Relaxed structures: P63/mmc BN(0001) on Pbcm CaNb2O4(011)

12 cells of BN(0001) on 1 of CaNb2O4(011), with [11-20] along [100]; the film is strained by +1.8% and +0.9% in the plane and +0.5% along its normal. The learned potential PET-MAD placed the film on the substrate, for up to three pairs of terminations. DFT then relaxed up to 6 Å on each side of the interface, with the rest of the substrate held and the rest of the film rigid, and the same atoms of each slab alone.

The strained slab of P63/mmc BN(0001) alone (72 B and 72 N atoms), relaxed in r2SCAN+rVV10:
144
Lattice="5.0485 0 0 0 13.2335 0 0 0 30.24" pbc="T T F"
B 2.256 0.279 6.755
B 4.781 0.278 6.755
N 2.256 1.747 6.754
N 4.78 1.747 6.753
B 0.994 2.484 6.755
B 3.518 2.484 6.755
N 0.993 3.952 6.754
N 3.518 3.952 6.754
B 2.256 4.69 6.755
B 4.78 4.69 6.755
N 2.256 6.158 6.754
N 4.78 6.158 6.754
B 0.994 6.895 6.755
B 3.518 6.896 6.754
N 0.993 8.364 6.753
N 3.518 8.364 6.754
B 2.256 9.101 6.756
B 4.78 9.101 6.755
N 2.256 10.569 6.754
N 4.781 10.569 6.753
B 0.995 11.306 6.755
B 3.518 11.306 6.754
N 0.994 12.775 6.754
N 3.518 12.775 6.753
N 2.239 0.279 10.109
N 4.764 0.279 10.109
B 2.24 1.747 10.109
B 4.765 1.747 10.109
N 0.978 2.484 10.109
N 3.502 2.484 10.109
B 0.978 3.952 10.108
B 3.502 3.952 10.109
N 2.24 4.69 10.109
N 4.764 4.69 10.109
B 2.24 6.158 10.109
B 4.764 6.158 10.109
N 0.978 6.896 10.109
N 3.502 6.896 10.109
B 0.978 8.363 10.109
B 3.503 8.364 10.109
N 2.24 9.101 10.109
N 4.764 9.101 10.109
B 2.24 10.569 10.109
B 4.764 10.569 10.109
N 0.977 11.306 10.109
N 3.502 11.307 10.109
B 0.978 12.774 10.109
B 3.502 12.775 10.109
B 2.242 0.28 13.495
B 4.766 0.28 13.495
N 2.242 1.748 13.496
N 4.766 1.748 13.496
B 0.98 2.485 13.495
B 3.504 2.485 13.495
N 0.98 3.954 13.496
N 3.504 3.954 13.496
B 2.242 4.691 13.495
B 4.766 4.691 13.495
N 2.242 6.159 13.496
N 4.766 6.159 13.496
B 0.98 6.896 13.495
B 3.504 6.896 13.495
N 0.98 8.365 13.496
N 3.504 8.365 13.496
B 2.242 9.102 13.495
B 4.766 9.102 13.495
N 2.242 10.57 13.496
N 4.766 10.57 13.496
B 0.98 11.308 13.495
B 3.504 11.308 13.495
N 0.98 12.776 13.496
N 3.504 12.776 13.496
N 2.241 0.28 16.748
N 4.766 0.28 16.748
B 2.242 1.749 16.748
B 4.766 1.749 16.748
N 0.979 2.486 16.748
N 3.504 2.486 16.748
B 0.98 3.954 16.748
B 3.504 3.954 16.748
N 2.241 4.691 16.748
N 4.766 4.691 16.748
B 2.242 6.16 16.748
B 4.766 6.16 16.748
N 0.979 6.897 16.748
N 3.504 6.897 16.748
B 0.98 8.365 16.748
B 3.504 8.365 16.748
N 2.241 9.103 16.748
N 4.766 9.103 16.748
B 2.242 10.571 16.748
B 4.766 10.571 16.748
N 0.979 11.308 16.748
N 3.504 11.308 16.748
B 0.98 12.777 16.748
B 3.504 12.777 16.748
B 2.241 0.282 20.133
B 4.765 0.282 20.133
N 2.241 1.75 20.133
N 4.765 1.75 20.133
B 0.979 2.487 20.133
B 3.503 2.487 20.133
N 0.979 3.955 20.133
N 3.503 3.955 20.133
B 2.241 4.693 20.133
B 4.765 4.693 20.133
N 2.241 6.161 20.133
N 4.765 6.161 20.133
B 0.979 6.899 20.133
B 3.503 6.899 20.133
N 0.979 8.367 20.133
N 3.503 8.367 20.133
B 2.241 9.104 20.133
B 4.765 9.104 20.133
N 2.241 10.572 20.133
N 4.765 10.572 20.133
B 0.979 11.31 20.133
B 3.503 11.31 20.133
N 0.979 12.778 20.133
N 3.503 12.778 20.133
N 2.255 0.283 23.487
N 4.779 0.283 23.487
B 2.255 1.751 23.487
B 4.779 1.751 23.487
N 0.993 2.488 23.487
N 3.517 2.488 23.487
B 0.993 3.957 23.487
B 3.517 3.957 23.487
N 2.255 4.694 23.487
N 4.779 4.694 23.487
B 2.255 6.162 23.487
B 4.779 6.162 23.487
N 0.993 6.899 23.487
N 3.517 6.899 23.487
B 0.993 8.368 23.487
B 3.517 8.368 23.487
N 2.255 9.105 23.487
N 4.779 9.105 23.487
B 2.255 10.573 23.487
B 4.779 10.573 23.487
N 0.993 11.311 23.487
N 3.517 11.311 23.487
B 0.993 12.779 23.487
B 3.517 12.779 23.487

The interface (72 B, 18 Ca, 72 N, 36 Nb and 72 O atoms), relaxed in r2SCAN+rVV10:
270
Lattice="5.0485 0 0 0 13.2335 0 0 0 56" pbc="T T F"
Nb 4.106 1.458 6.83
O 2.727 2.743 7.158
O 2.933 9.247 7.182
O 0.102 13.082 7.492
O 4.852 6.518 7.607
Ca 4.219 10.898 7.957
Nb 1.803 0.999 8.068
Ca 4.03 4.421 8.108
Nb 3.43 7.769 8.159
O 0.068 2.232 8.559
O 2.456 5.955 8.735
O 2.637 12.461 8.829
O 4.973 8.839 8.873
Nb 4.286 0.411 9.42
Nb 0.741 6.956 9.422
O 2.596 1.554 9.926
O 2.418 8.133 9.928
O 4.994 5.129 10.131
O 0.065 11.79 10.083
Ca 0.961 2.989 10.677
Nb 3.298 6.341 10.714
Nb 1.765 12.951 10.706
Ca 0.959 9.71 10.751
O 0.058 0.911 11.318
O 5.005 7.534 11.304
O 2.461 4.544 11.446
O 2.582 11.137 11.441
Nb 0.806 5.721 12.038
Nb 4.25 12.267 11.995
O 2.592 0.203 12.576
O 2.487 6.858 12.595
O 5.01 3.856 12.715
O 0.039 10.449 12.764
Ca 4.082 1.771 13.346
Nb 3.311 5.041 13.327
Ca 4.082 8.311 13.308
Nb 1.738 11.658 13.327
O 5.01 6.226 13.939
O 0.039 12.867 13.89
O 2.487 3.224 14.059
O 2.592 9.879 14.077
Nb 0.804 4.359 14.616
Nb 4.245 11.056 14.655
O 2.457 5.536 15.193
O 2.561 12.191 15.212
O 0.039 9.188 15.332
O 5.01 2.548 15.381
Ca 0.966 0.41 15.925
Nb 3.311 3.757 15.944
Nb 1.738 10.373 15.944
Ca 0.966 7.104 15.963
O 5.01 4.966 16.507
O 0.039 11.559 16.556
O 2.457 1.978 16.695
O 2.561 8.556 16.676
Nb 4.245 9.691 17.233
Nb 0.804 3.154 17.272
O 2.487 4.289 17.829
O 2.592 10.868 17.81
O 5.01 1.287 17.949
O 0.039 7.88 17.998
Ca 4.082 5.742 18.542
Nb 3.311 2.472 18.561
Nb 1.738 9.089 18.561
Ca 4.082 12.436 18.58
O 0.039 10.298 19.124
O 5.01 3.657 19.173
O 2.487 0.655 19.293
O 2.592 7.31 19.312
Nb 0.804 1.79 19.85
Nb 4.245 8.486 19.889
O 2.457 2.966 20.427
O 2.561 9.621 20.446
O 0.039 6.619 20.566
O 5.01 13.212 20.615
Nb 3.311 1.188 21.178
Ca 0.966 4.534 21.197
Nb 1.738 7.804 21.178
Ca 0.966 11.074 21.159
O 5.01 2.397 21.741
O 0.039 8.989 21.79
O 2.561 5.987 21.91
O 2.457 12.642 21.929
Nb 0.804 0.585 22.506
Nb 4.245 7.122 22.467
O 2.592 8.299 23.045
O 2.487 1.72 23.063
O 0.039 5.311 23.232
O 5.01 11.951 23.183
Ca 4.082 3.173 23.776
Nb 1.738 6.52 23.795
Ca 4.082 9.867 23.814
Nb 3.311 13.136 23.795
O 5.01 1.088 24.407
O 0.039 7.729 24.359
O 2.592 4.741 24.546
O 2.487 11.319 24.527
Nb 4.248 5.911 25.127
Nb 0.802 12.462 25.082
O 2.448 0.405 25.674
O 2.566 7.049 25.673
O 0.047 4.038 25.798
O 5.001 10.657 25.812
Nb 1.747 5.236 26.414
Ca 0.956 8.483 26.376
Nb 3.296 11.847 26.406
Ca 0.945 1.969 26.466
O 0.047 6.41 27.025
O 4.988 13.055 26.983
O 2.56 3.41 27.166
O 2.423 10.057 27.178
Nb 4.269 4.538 27.713
Nb 0.746 11.232 27.716
O 4.971 9.369 28.249
O 2.631 5.737 28.287
O 2.462 12.25 28.383
O 0.07 2.721 28.532
Ca 4.001 0.579 29.033
Nb 1.772 3.954 29.021
Nb 3.424 10.419 28.957
Ca 4.207 7.266 29.157
O 0.11 5.129 29.541
O 4.874 11.677 29.508
O 2.64 2.286 29.834
O 2.909 8.925 29.915
Nb 4.16 3.465 30.386
N 0.446 4.124 32.438
B 1.721 4.873 32.415
B 4.241 4.894 32.444
B 1.724 0.446 32.509
B 4.254 0.436 32.473
N 4.253 1.917 32.458
B 0.49 2.639 32.477
B 2.974 2.641 32.541
N 2.984 4.11 32.475
N 1.718 6.333 32.496
N 4.237 6.359 32.495
B 0.457 7.081 32.515
N 0.455 8.542 32.514
B 1.724 9.276 32.526
B 4.235 9.275 32.549
N 1.721 10.743 32.491
N 4.243 10.742 32.509
B 0.459 11.473 32.462
B 2.983 11.472 32.489
N 0.463 12.944 32.475
N 2.99 12.946 32.464
N 1.726 1.904 32.596
B 2.975 7.089 32.56
N 2.978 8.542 32.649
N 1.669 0.491 35.774
N 4.194 0.491 35.769
B 1.67 1.959 35.771
B 4.194 1.959 35.774
N 0.408 2.697 35.768
N 2.932 2.696 35.774
B 0.407 4.165 35.767
B 2.932 4.165 35.769
N 1.669 4.902 35.766
N 4.194 4.902 35.77
B 1.67 6.371 35.777
B 4.194 6.371 35.779
N 0.408 7.108 35.778
N 2.932 7.108 35.783
B 0.409 8.577 35.783
B 2.932 8.577 35.782
N 1.67 9.315 35.787
N 4.195 9.314 35.788
B 1.671 10.783 35.782
B 4.195 10.782 35.782
N 0.408 11.519 35.78
N 2.933 11.52 35.778
B 0.408 12.987 35.775
B 2.931 12.987 35.773
B 1.654 0.495 39.041
B 4.178 0.495 39.041
N 1.654 1.963 39.041
N 4.178 1.963 39.041
B 0.392 2.701 39.041
B 2.916 2.701 39.041
N 0.392 4.169 39.041
N 2.916 4.169 39.041
B 1.654 4.906 39.041
B 4.178 4.906 39.041
N 1.654 6.375 39.041
N 4.178 6.375 39.041
B 0.392 7.112 39.041
B 2.916 7.112 39.041
N 0.392 8.58 39.041
N 2.916 8.58 39.041
B 1.654 9.317 39.041
B 4.178 9.317 39.041
N 1.654 10.786 39.041
N 4.178 10.786 39.041
B 0.392 11.523 39.041
B 2.916 11.523 39.041
N 0.392 12.991 39.041
N 2.916 12.991 39.041
N 1.654 0.496 42.294
N 4.178 0.496 42.294
B 1.654 1.964 42.294
B 4.178 1.964 42.294
N 0.392 2.701 42.294
N 2.916 2.701 42.294
B 0.392 4.17 42.294
B 2.916 4.17 42.294
N 1.654 4.907 42.294
N 4.178 4.907 42.294
B 1.654 6.375 42.294
B 4.178 6.375 42.294
N 0.392 7.113 42.294
N 2.916 7.113 42.294
B 0.392 8.581 42.294
B 2.916 8.581 42.294
N 1.654 9.318 42.294
N 4.178 9.318 42.294
B 1.654 10.786 42.294
B 4.178 10.786 42.294
N 0.392 11.524 42.294
N 2.916 11.524 42.294
B 0.392 12.992 42.294
B 2.916 12.992 42.294
B 1.654 0.497 45.678
B 4.178 0.497 45.678
N 1.653 1.965 45.678
N 4.178 1.965 45.678
B 0.392 2.703 45.678
B 2.916 2.703 45.678
N 0.391 4.171 45.678
N 2.916 4.171 45.678
B 1.654 4.909 45.678
B 4.178 4.909 45.678
N 1.653 6.376 45.678
N 4.178 6.376 45.678
B 0.392 7.114 45.678
B 2.916 7.114 45.678
N 0.391 8.582 45.678
N 2.916 8.582 45.678
B 1.654 9.32 45.678
B 4.178 9.32 45.678
N 1.653 10.787 45.678
N 4.178 10.787 45.678
B 0.392 11.525 45.678
B 2.916 11.525 45.678
N 0.391 12.993 45.678
N 2.916 12.993 45.678
N 1.667 0.498 49.032
N 4.191 0.498 49.032
B 1.667 1.966 49.032
B 4.192 1.966 49.032
N 0.405 2.704 49.032
N 2.929 2.704 49.032
B 0.405 4.172 49.032
B 2.929 4.172 49.032
N 1.667 4.909 49.032
N 4.191 4.909 49.032
B 1.667 6.378 49.032
B 4.192 6.378 49.032
N 0.405 7.115 49.032
N 2.929 7.115 49.032
B 0.405 8.583 49.032
B 2.929 8.583 49.032
N 1.667 9.32 49.032
N 4.191 9.32 49.032
B 1.667 10.789 49.032
B 4.192 10.789 49.032
N 0.405 11.526 49.032
N 2.929 11.526 49.032
B 0.405 12.994 49.032
B 2.929 12.994 49.032

The interface (72 B, 18 Ca, 72 N, 36 Nb and 72 O atoms), relaxed in r2SCAN+rVV10:
270
Lattice="5.0485 0 0 0 13.2335 0 0 0 57.6" pbc="T T F"
O 2.546 7.026 7.297
Nb 1.136 8.08 7.897
O 2.453 9.438 8.439
O 4.996 6.479 8.531
O 0.028 13.004 8.569
Nb 3.335 7.606 9.146
Ca 4.07 10.926 9.067
Nb 1.463 0.903 9.213
Ca 4.182 4.378 9.154
O 5.025 8.792 9.614
O 0.112 2.355 9.685
O 2.589 12.517 9.827
O 2.52 5.774 9.871
Nb 4.222 0.464 10.412
Nb 0.819 6.921 10.436
O 2.527 1.562 10.919
O 2.486 8.107 10.995
O 0.034 11.787 11.104
O 5.032 5.116 11.177
Ca 0.966 9.692 11.732
Ca 0.973 2.989 11.776
Nb 3.337 6.323 11.756
Nb 1.741 12.951 11.75
O 0.029 0.912 12.34
O 5.034 7.545 12.308
O 2.481 4.543 12.493
O 2.559 11.141 12.454
Nb 4.241 12.265 13.019
Nb 0.822 5.726 13.078
O 2.592 0.203 13.608
O 2.487 6.858 13.627
O 5.01 3.856 13.747
O 0.039 10.449 13.796
Ca 4.082 8.311 14.34
Ca 4.082 1.771 14.378
Nb 3.311 5.041 14.359
Nb 1.738 11.658 14.359
O 0.039 12.867 14.922
O 5.01 6.226 14.971
O 2.487 3.224 15.091
O 2.592 9.879 15.109
Nb 0.804 4.359 15.648
Nb 4.245 11.056 15.687
O 2.457 5.536 16.225
O 2.561 12.191 16.244
O 5.01 2.548 16.413
O 0.039 9.188 16.364
Ca 0.966 0.41 16.957
Nb 3.311 3.757 16.976
Ca 0.966 7.104 16.995
Nb 1.738 10.373 16.976
O 5.01 4.966 17.539
O 0.039 11.559 17.588
O 2.457 1.978 17.727
O 2.561 8.556 17.708
Nb 0.804 3.154 18.304
Nb 4.245 9.691 18.265
O 2.592 10.868 18.842
O 2.487 4.289 18.861
O 5.01 1.287 18.981
O 0.039 7.88 19.03
Nb 3.311 2.472 19.593
Ca 4.082 5.742 19.574
Nb 1.738 9.089 19.593
Ca 4.082 12.436 19.612
O 5.01 3.657 20.205
O 0.039 10.298 20.156
O 2.487 0.655 20.325
O 2.592 7.31 20.344
Nb 0.804 1.79 20.882
Nb 4.245 8.486 20.921
O 2.457 2.966 21.459
O 2.561 9.621 21.478
O 0.039 6.619 21.598
O 5.01 13.212 21.647
Nb 3.311 1.188 22.21
Ca 0.966 4.534 22.229
Nb 1.738 7.804 22.21
Ca 0.966 11.074 22.191
O 5.01 2.397 22.773
O 0.039 8.989 22.822
O 2.561 5.987 22.942
O 2.457 12.642 22.961
Nb 0.804 0.585 23.538
Nb 4.245 7.122 23.499
O 2.487 1.72 24.095
O 2.592 8.299 24.077
O 5.01 11.951 24.215
O 0.039 5.311 24.264
Ca 4.082 3.173 24.808
Nb 1.738 6.52 24.827
Ca 4.082 9.867 24.846
Nb 3.311 13.136 24.827
O 5.01 1.088 25.439
O 0.039 7.729 25.39
O 2.592 4.741 25.578
O 2.487 11.319 25.559
Nb 0.817 12.46 26.105
Nb 4.234 5.909 26.173
O 2.469 0.406 26.681
O 2.546 7.032 26.717
O 5.045 4.039 26.867
O 5.037 10.646 26.856
Ca 0.967 1.96 27.43
Nb 1.715 5.227 27.445
Nb 3.341 11.861 27.431
Ca 0.977 8.496 27.455
O 5.032 13.077 28.002
O 5.042 6.403 28.073
O 2.522 3.419 28.227
O 2.503 10.082 28.157
Nb 0.849 11.265 28.726
Nb 4.172 4.504 28.824
O 2.561 5.712 29.313
O 2.568 12.421 29.299
O 0.009 9.398 29.44
O 0.227 2.599 29.542
Nb 1.506 4.039 30
Ca 4.228 0.554 30.104
Nb 3.392 10.553 30.057
Ca 4.035 7.261 30.166
O 0.091 5.225 30.588
O 5.034 11.738 30.571
O 2.389 8.736 30.676
Nb 1 10.001 31.209
O 2.479 11.237 31.79
B 2.393 11.337 33.305
N 1.081 1.792 33.546
N 3.609 1.794 33.537
B 2.343 2.524 33.533
N 2.345 3.998 33.508
B 1.093 0.308 33.606
B 3.598 0.312 33.625
B 4.871 2.53 33.558
N 4.871 3.995 33.572
B 1.081 4.733 33.574
B 3.613 4.729 33.551
N 1.089 6.196 33.648
N 3.609 6.197 33.601
N 1.055 10.578 33.596
N 2.346 12.839 33.634
N 4.868 12.811 33.619
B 2.348 6.939 33.685
B 4.876 6.922 33.685
N 4.872 8.383 33.743
B 4.849 11.329 33.701
N 2.351 8.397 33.773
B 1.084 9.125 33.774
B 3.613 9.157 33.783
N 3.615 10.596 33.831
N 1.098 0.306 36.894
N 3.623 0.305 36.892
B 1.098 1.772 36.887
B 3.622 1.771 36.887
N 2.36 2.51 36.882
N 4.884 2.511 36.883
B 2.361 3.978 36.892
B 4.885 3.978 36.891
N 1.099 4.716 36.895
N 3.623 4.716 36.895
B 1.099 6.184 36.912
B 3.622 6.184 36.913
N 2.361 6.921 36.918
N 4.885 6.921 36.916
B 2.36 8.392 36.924
B 4.882 8.392 36.926
N 1.096 9.128 36.92
N 3.621 9.127 36.928
B 1.101 10.6 36.917
B 3.623 10.599 36.909
N 2.361 11.334 36.919
N 4.887 11.334 36.911
B 2.36 12.8 36.894
B 4.885 12.801 36.897
B 1.108 0.276 40.181
B 3.632 0.276 40.181
N 1.108 1.744 40.181
N 3.632 1.744 40.181
B 2.37 2.481 40.181
B 4.894 2.481 40.181
N 2.37 3.95 40.181
N 4.894 3.95 40.181
B 1.108 4.687 40.181
B 3.632 4.687 40.181
N 1.108 6.155 40.181
N 3.632 6.155 40.181
B 2.37 6.893 40.181
B 4.894 6.893 40.181
N 2.37 8.361 40.181
N 4.894 8.361 40.181
B 1.108 9.098 40.181
B 3.632 9.098 40.181
N 1.108 10.566 40.181
N 3.632 10.566 40.181
B 2.37 11.304 40.181
B 4.894 11.304 40.181
N 2.37 12.772 40.181
N 4.894 12.772 40.181
N 1.107 0.276 43.434
N 3.632 0.276 43.434
B 1.108 1.745 43.433
B 3.632 1.745 43.433
N 2.37 2.482 43.434
N 4.894 2.482 43.434
B 2.37 3.95 43.433
B 4.894 3.95 43.433
N 1.107 4.688 43.434
N 3.632 4.688 43.434
B 1.108 6.156 43.433
B 3.632 6.156 43.433
N 2.37 6.893 43.434
N 4.894 6.893 43.434
B 2.37 8.361 43.433
B 4.894 8.361 43.433
N 1.107 9.099 43.434
N 3.632 9.099 43.434
B 1.108 10.567 43.433
B 3.632 10.567 43.433
N 2.37 11.304 43.434
N 4.894 11.304 43.434
B 2.37 12.773 43.433
B 4.894 12.773 43.433
B 1.107 0.278 46.818
B 3.631 0.278 46.818
N 1.107 1.746 46.818
N 3.631 1.746 46.818
B 2.369 2.483 46.818
B 4.894 2.483 46.818
N 2.369 3.951 46.818
N 4.893 3.951 46.818
B 1.107 4.689 46.818
B 3.631 4.689 46.818
N 1.107 6.157 46.818
N 3.631 6.157 46.818
B 2.369 6.895 46.818
B 4.894 6.895 46.818
N 2.369 8.363 46.818
N 4.893 8.363 46.818
B 1.107 9.1 46.818
B 3.631 9.1 46.818
N 1.107 10.568 46.818
N 3.631 10.568 46.818
B 2.369 11.306 46.818
B 4.894 11.306 46.818
N 2.369 12.774 46.818
N 4.893 12.774 46.818
N 1.121 0.279 50.172
N 3.645 0.279 50.172
B 1.121 1.747 50.172
B 3.645 1.747 50.172
N 2.383 2.484 50.172
N 4.907 2.484 50.172
B 2.383 3.953 50.172
B 4.907 3.953 50.172
N 1.121 4.69 50.172
N 3.645 4.69 50.172
B 1.121 6.158 50.172
B 3.645 6.158 50.172
N 2.383 6.896 50.172
N 4.907 6.896 50.172
B 2.383 8.364 50.172
B 4.907 8.364 50.172
N 1.121 9.101 50.172
N 3.645 9.101 50.172
B 1.121 10.569 50.172
B 3.645 10.569 50.172
N 2.383 11.307 50.172
N 4.907 11.307 50.172
B 2.383 12.775 50.172
B 4.907 12.775 50.172
